Relaxed crystal structures

Sr2Ga2Te5 (R-3m), relaxed in r2SCAN:
{"group": "R-3m", "cell": {"a": 4.451, "c": 56.431}, "sites": [["Sr", "6c", 0, 0, 0.3695], ["Ga", "6c", 0, 0, 0.2183], ["Te", "3a", 0, 0, 0], ["Te", "6c", 0, 0, 0.1345], ["Te", "6c", 0, 0, 0.2629]]}

Sr2Ga2Te5 (Pbca), relaxed in r2SCAN:
{"group": "Pbca", "cell": {"a": 15.629, "b": 12.502, "c": 13.164}, "sites": [["Sr", "8c", 0.0843, 0.4609, 0.1714], ["Sr", "8c", 0.2069, 0.6923, 0.4301], ["Ga", "8c", 0.1202, 0.0849, 0.2032], ["Ga", "8c", 0.0537, 0.1732, 0.9339], ["Te", "8c", 0.0873, 0.8831, 0.1643], ["Te", "8c", 1.0043, 0.2111, 0.1213], ["Te", "8c", 0.269, 0.1622, 0.1673], ["Te", "8c", 0.1907, 0.0747, 0.8822], ["Te", "8c", 0.0829, 0.1135, 0.4032]]}

Sr2Ga2Te5 (Pbca), relaxed in r2SCAN:
{"group": "Pbca", "cell": {"a": 14.163, "b": 13.591, "c": 12.59}, "sites": [["Sr", "8c", 0.3014, 0.9726, 0.9942], ["Sr", "8c", 0.313, 0.2531, 0.2454], ["Ga", "8c", 0.0473, 0.2008, 0.9369], ["Ga", "8c", 0.0292, 0.0351, 0.2281], ["Te", "8c", 0.0378, 0.1425, 0.7377], ["Te", "8c", 0.9321, 0.1118, 0.071], ["Te", "8c", 0.2222, 0.2209, 0.9905], ["Te", "8c", 0.2115, 0.0125, 0.2331], ["Te", "8c", 0.9753, 0.3809, 0.9107]]}

Sr2Ga2Te5 (Pna21), relaxed in r2SCAN:
{"group": "Pna2_1", "cell": {"a": 14.638, "b": 6.848, "c": 12.597}, "sites": [["Sr", "4a", 0.5178, 0.9976, 0.11], ["Sr", "4a", 0.4177, 0.5049, 0.8552], ["Ga", "4a", 0.2701, 0.0492, 0.9751], ["Ga", "4a", 0.3347, 0.5536, 0.1629], ["Te", "4a", 0.1483, 0.8984, 0.8499], ["Te", "4a", 0.2295, 0.4219, 0.0078], ["Te", "4a", 0.2918, 0.9263, 0.1726], ["Te", "4a", 0.4272, 0.0107, 0.8701], ["Te", "4a", 0.5059, 0.5007, 0.1039]]}

Sr2Ga2Te5 (Cc), relaxed in r2SCAN:
{"group": "Cc", "cell": {"a": 6.852, "b": 14.667, "c": 12.577, "beta": 90.31}, "sites": [["Sr", "4a", 0.9976, 0.5178, 0.11], ["Sr", "4a", 0.4983, 0.4177, 0.8554], ["Ga", "4a", 0.0417, 0.2694, 0.9755], ["Ga", "4a", 0.5496, 0.3346, 0.1632], ["Te", "4a", 0.8952, 0.147, 0.85], ["Te", "4a", 0.4159, 0.2301, 0.0077], ["Te", "4a", 0.9215, 0.2909, 0.1734], ["Te", "4a", -0.0002, 0.4259, 0.8703], ["Te", "4a", 0.5017, 0.5059, 0.104]]}

Ca2Ga2Te5 (Pbca), no spin, relaxed in r2SCAN:
{"group": "Pbca", "cell": {"a": 13.937, "b": 13.373, "c": 12.193}, "sites": [["Ca", "8c", 0.2957, 0.9746, 0.994], ["Ca", "8c", 0.3157, 0.2454, 0.248], ["Ga", "8c", 0.0441, 0.2026, 0.9392], ["Ga", "8c", 0.0296, 0.0305, 0.2331], ["Te", "8c", 0.0324, 0.1511, 0.7329], ["Te", "8c", 0.9278, 0.1061, 0.0727], ["Te", "8c", 0.2226, 0.2261, 0.9905], ["Te", "8c", 0.2149, 0.0105, 0.2351], ["Te", "8c", 0.9689, 0.3841, 0.917]]}

Ca2Ga2Te5 (Pna21), no spin, relaxed in r2SCAN:
{"group": "Pna2_1", "cell": {"a": 14.351, "b": 6.698, "c": 12.431}, "sites": [["Ca", "4a", 0.5319, 0.9993, 0.11], ["Ca", "4a", 0.4456, 0.5036, 0.8759], ["Ga", "4a", 0.2868, 0.0689, 0.9717], ["Ga", "4a", 0.3469, 0.5739, 0.1612], ["Te", "4a", 0.1597, 0.9106, 0.85], ["Te", "4a", 0.2443, 0.4501, -0.0013], ["Te", "4a", 0.313, 0.9549, 0.1709], ["Te", "4a", 0.4475, 0.0149, 0.8711], ["Te", "4a", 0.5247, 0.5011, 0.1187]]}
